Relaxed point defects in ZnSiSe2 (Pnma)

Each is one defect in a periodic cell, named by the atoms that it adds and removes. Nearby atoms may have rearranged, and its site needn't be the most stable one. Unless it was free, the lattice is the bulk crystal's, which may come from another functional.

One Zn vacancy (Se48Si24Zn23), relaxed in r2SCAN+rVV10:
95
Lattice="0 10.9433 -6.411 0 -10.9433 -6.411 -15.9786 0 -12.8219" pbc="T T T"
Se -13.819 0.815 -23.218
Zn -12.97 -1.079 -21.924
Se -14.217 -4.68 -19.774
Se -14.292 -0.955 -19.784
Se -14.261 2.68 -19.826
Se -14.409 6.274 -19.779
Se -9.569 -0.871 -19.733
Si -13.228 -2.792 -18.659
Zn -10.852 -2.661 -18.691
Si -13.209 0.878 -18.673
Zn -10.826 0.958 -18.721
Si -13.22 4.523 -18.678
Zn -10.848 4.665 -18.726
Si -13.056 -6.447 -18.615
Si -13.394 8.069 -18.605
Se -14.291 -6.487 -16.682
Se -14.463 -2.86 -16.723
Se -14.4 0.99 -16.711
Se -14.298 4.537 -16.654
Se -9.61 4.666 -16.556
Se -14.43 8.172 -16.568
Se -9.59 -6.277 -16.453
Se -9.705 0.889 -16.444
Se -9.767 -2.57 -16.344
Zn -13.398 -0.966 -15.715
Zn -12.968 2.738 -15.681
Zn -12.931 -8.164 -15.561
Zn -13.156 -4.598 -15.572
Zn -13.055 6.372 -15.591
Se -6.298 -0.903 -15.495
Se -6.317 2.74 -15.509
Si -10.603 -8.177 -15.366
Si -10.79 -4.499 -15.385
Si -11.078 -0.766 -15.446
Si -10.633 2.835 -15.37
Si -10.692 6.458 -15.427
Si -10.631 10.099 -15.359
Se -9.709 -4.351 -13.364
Se -14.427 -1.049 -13.391
Si -2.73 -0.905 -13.409
Se -13.963 2.545 -13.387
Si -2.747 2.733 -13.411
Se -9.534 2.765 -13.43
Se -9.62 6.479 -13.388
Se -9.584 -8.113 -13.307
Zn -5.101 -4.554 -13.288
Zn -5.09 -0.898 -13.281
Zn -5.115 2.735 -13.288
Se -10.795 -0.295 -13.085
Si -13.022 0.576 -12.497
Se -1.667 -2.74 -12.3
Se -1.655 0.918 -12.295
Zn -10.688 4.541 -12.324
Se -6.327 -6.376 -12.219
Zn -11.051 -2.669 -12.227
Se -6.325 -2.726 -12.222
Se -6.351 0.91 -12.223
Se -6.342 4.56 -12.214
Se -6.34 8.209 -12.206
Si -5.226 -10.02 -10.201
Si -5.233 -6.381 -10.205
Si -5.234 -2.729 -10.204
Si -5.252 0.916 -10.212
Si -5.236 4.563 -10.207
Si -5.23 8.215 -10.202
Zn -2.871 -6.389 -10.08
Se -9.628 -2.661 -10.148
Zn -2.873 -2.735 -10.08
Zn -2.889 0.916 -10.09
Se -9.645 0.958 -10.079
Zn -2.874 4.554 -10.088
Zn -2.869 8.208 -10.089
Se -6.307 -4.553 -9.094
Se -6.317 -0.91 -9.095
Se -6.321 2.743 -9.096
Se -6.305 6.394 -9.091
Se -1.63 -8.206 -9.003
Se -1.645 -4.562 -9.011
Se -1.647 -0.903 -9.02
Se -1.637 2.731 -9.021
Se -1.644 6.38 -9.017
Si -2.749 -4.565 -7.003
Si -2.752 -0.913 -7.01
Si -2.745 2.731 -7.012
Si -2.742 6.378 -7.004
Zn -5.112 -4.561 -6.87
Zn -5.115 -0.912 -6.877
Zn -5.108 2.738 -6.885
Se -1.664 -6.389 -5.893
Se -1.671 -2.737 -5.901
Se -1.672 0.908 -5.897
Se -1.671 4.55 -5.891
Se -6.329 0.917 -5.799
Zn -2.864 0.921 -3.672
Se -1.638 -0.911 -2.604
